Relaxed crystal structures

Sr2PtZn (R3m), relaxed in rev-vdW-DF2:
{"group": "R3m", "cell": {"a": 4.428, "c": 22.848}, "sites": [["Sr", "3a", 0, 0, 0], ["Sr", "3a", 0, 0, 0.1723], ["Pt", "3a", 0, 0, 0.4191], ["Zn", "3a", 0, 0, 0.753]]}

CsAuZn2 (R3m), relaxed in rev-vdW-DF2:
{"group": "R3m", "cell": {"a": 4.542, "c": 19.527}, "sites": [["Cs", "3a", 0, 0, 0], ["Au", "3a", 0, 0, 0.1806], ["Zn", "3a", 0, 0, 0.5105], ["Zn", "3a", 0, 0, 0.8227]]}

Li2BaZn (R3m), relaxed in rev-vdW-DF2:
{"group": "R3m", "cell": {"a": 4.754, "c": 17.312}, "sites": [["Li", "3a", 0, 0, 0], ["Li", "3a", 0, 0, 0.2993], ["Ba", "3a", 0, 0, 0.4902], ["Zn", "3a", 0, 0, 0.6866]]}

HgZnSe2 (R3m), relaxed in rev-vdW-DF2:
{"group": "R3m", "cell": {"a": 4.192, "c": 20.783}, "sites": [["Hg", "3a", 0, 0, 0], ["Zn", "3a", 0, 0, 0.4958], ["Se", "3a", 0, 0, 0.1278], ["Se", "3a", 0, 0, 0.614]]}

K2AuZn (R3m), relaxed in rev-vdW-DF2:
{"group": "R3m", "cell": {"a": 4.529, "c": 25.488}, "sites": [["K", "3a", 0, 0, 0], ["K", "3a", 0, 0, 0.1764], ["Au", "3a", 0, 0, 0.4214], ["Zn", "3a", 0, 0, 0.755]]}

Cs2AuZn (R3m), relaxed in rev-vdW-DF2:
{"group": "R3m", "cell": {"a": 4.678, "c": 29.16}, "sites": [["Cs", "3a", 0, 0, 0], ["Cs", "3a", 0, 0, 0.1717], ["Au", "3a", 0, 0, 0.4191], ["Zn", "3a", 0, 0, 0.7525]]}

LiBa2Zn (R3m), relaxed in rev-vdW-DF2:
{"group": "R3m", "cell": {"a": 4.745, "c": 24.523}, "sites": [["Li", "3a", 0, 0, 0], ["Ba", "3a", 0, 0, 0.2429], ["Ba", "3a", 0, 0, 0.4234], ["Zn", "3a", 0, 0, 0.6667]]}

Li2SrZn (R3m), relaxed in rev-vdW-DF2:
{"group": "R3m", "cell": {"a": 4.636, "c": 16.65}, "sites": [["Li", "3a", 0, 0, 0], ["Li", "3a", 0, 0, 0.2919], ["Sr", "3a", 0, 0, 0.4876], ["Zn", "3a", 0, 0, 0.6876]]}

Sr2ZnAl (R3m), relaxed in rev-vdW-DF2:
{"group": "R3m", "cell": {"a": 4.48, "c": 23.978}, "sites": [["Sr", "3a", 0, 0, 0], ["Sr", "3a", 0, 0, 0.18], ["Zn", "3a", 0, 0, 0.4231], ["Al", "3a", 0, 0, 0.757]]}

Cs2AuZn2 (P3m1), relaxed in rev-vdW-DF2:
{"group": "P3m1", "cell": {"a": 4.578, "c": 11.005}, "sites": [["Cs", "1a", 0, 0, 0], ["Cs", "1c", "2/3", "1/3", 0.5657], ["Au", "1a", 0, 0, 0.3151], ["Zn", "1b", "1/3", "2/3", 0.2991], ["Zn", "1c", "2/3", "1/3", 0.2532]]}
